Relaxed structures: R-3 CaMgC2O6(10-14) on I-42d CuBSe2(110)

2 cells of CaMgC2O6(10-14) on 2 of CuBSe2(110), with [20-2-1] along [1-10]; the film is strained by +0.5% and −2.4% in the plane and +1.2% along its normal. The learned potential PET-MAD placed the film on the substrate, for up to three pairs of terminations. DFT then relaxed up to 6 Å on each side of the interface, with the rest of the substrate held and the rest of the film rigid, and the same atoms of each slab alone.

The strained slab of R-3 CaMgC2O6(10-14) alone (28 C, 14 Ca, 14 Mg and 84 O atoms), relaxed in r2SCAN+rVV10:
140
Lattice="4.5623 5.8993 0 -7.6281 5.8993 0 0 0 33.6" pbc="T T F"
O 1.827 2.657 7.315
O -1.986 5.608 7.315
O 3.118 6.678 7.456
O -0.697 9.63 7.458
O -3.295 2.776 7.982
C 1.987 3.72 7.973
O 1.047 4.625 7.999
O -7.109 5.728 7.982
C -1.826 6.669 7.972
O -2.766 7.575 7.999
Ca -1.086 3.6 8.108
Ca -4.9 6.55 8.107
C -0.395 0.723 8.169
C -4.208 3.671 8.17
Mg 1.236 6.643 8.236
Mg -2.579 9.594 8.236
O -0.753 6.873 8.68
O -4.568 9.822 8.681
O -0.2 1.629 9.076
O -4.018 4.578 9.077
O 1.827 6.487 10.162
O -1.987 9.436 10.162
O -1.417 4.363 10.324
O -5.231 7.314 10.324
Mg 0.429 1.546 11.002
O 0.571 3.593 10.973
Mg -3.385 4.496 11.002
Ca 2.721 4.46 10.984
O -3.244 6.543 10.973
Ca -1.093 7.409 10.984
C 1.977 7.49 10.957
C -1.838 10.439 10.957
C -0.385 4.441 11.088
C -4.199 7.391 11.088
O 1.035 8.355 11.053
O -2.779 11.304 11.053
O -1.532 1.69 11.673
O -5.346 4.641 11.673
O -0.293 5.405 11.93
O -4.107 8.355 11.93
O 1.028 1.429 12.981
O -2.786 4.379 12.981
O 2.315 5.185 13.234
O -1.499 8.134 13.234
C 1.15 2.418 13.799
C -2.664 5.368 13.799
Ca -1.946 2.375 13.901
O 0.223 3.294 13.892
Ca -5.76 5.324 13.901
Mg 0.335 5.326 13.903
O -3.591 6.244 13.892
O 0.447 7.357 13.912
Mg -3.479 8.275 13.903
O -3.367 10.307 13.912
C 3.334 5.282 14.005
C -0.48 8.232 14.005
O -1.645 5.466 14.569
O -5.459 8.416 14.569
O 3.451 6.269 14.827
O -0.363 9.219 14.827
O 0.921 5.23 15.879
O -2.894 8.18 15.879
O -2.355 3.087 16.132
O -6.169 6.036 16.132
C 1.042 6.22 16.697
C -2.772 9.169 16.697
O -0.409 2.31 16.809
Ca 1.761 3.226 16.799
O -4.223 5.259 16.809
Ca -2.054 6.176 16.799
Mg 4.041 6.177 16.801
O 0.115 7.095 16.79
Mg 0.227 9.127 16.801
O -3.699 10.045 16.79
C -1.336 3.184 16.902
C -5.15 6.134 16.902
O 2.062 6.318 17.466
O -1.752 9.268 17.466
O -1.219 4.171 17.725
O -5.034 7.12 17.725
O 0.065 0.183 18.776
O -3.75 3.132 18.776
O 1.351 3.938 19.029
O -2.463 6.888 19.029
C 0.186 1.172 19.595
C -3.628 4.122 19.595
O -0.741 2.047 19.687
Mg -0.629 4.079 19.698
O -4.555 4.997 19.687
O -0.516 6.111 19.707
Mg -4.443 7.029 19.698
Ca 1.653 7.028 19.697
O -4.331 9.06 19.707
Ca -2.161 9.977 19.697
C 2.37 4.036 19.8
C -1.444 6.986 19.8
O -2.608 4.22 20.364
O -6.423 7.17 20.364
O 2.487 5.022 20.622
O -1.327 7.972 20.622
O -0.005 3.999 21.667
O -3.819 6.948 21.667
O 1.237 7.705 21.933
O -2.577 10.655 21.933
C 0.091 4.959 22.511
C -3.723 7.908 22.511
O -1.334 1.045 22.56
Ca 0.797 1.994 22.621
O -5.148 3.995 22.56
Ca -3.017 4.943 22.621
Mg 3.09 4.905 22.602
O -0.861 5.808 22.631
Mg -0.724 7.855 22.602
O -4.675 8.757 22.631
C -2.275 1.909 22.652
C -6.089 4.859 22.652
O 1.123 5.034 23.271
O -2.692 7.983 23.271
O -2.127 2.913 23.443
O -5.941 5.862 23.443
O 3.708 4.828 24.537
O -0.106 7.778 24.537
O 0.456 2.532 24.924
O -3.358 5.482 24.924
Mg -1.537 2.77 25.366
Mg -5.351 5.72 25.366
C 3.908 5.738 25.438
C 0.094 8.688 25.438
Ca 0.792 5.797 25.489
Ca -3.022 8.747 25.489
C 1.522 2.736 25.645
O -1.349 4.786 25.619
C -2.292 5.686 25.645
O 2.997 6.634 25.63
O -5.163 7.735 25.619
O -0.817 9.583 25.63
O -3.415 2.736 26.143
O -7.229 5.686 26.143
O 1.667 3.792 26.313
O -2.147 6.742 26.313
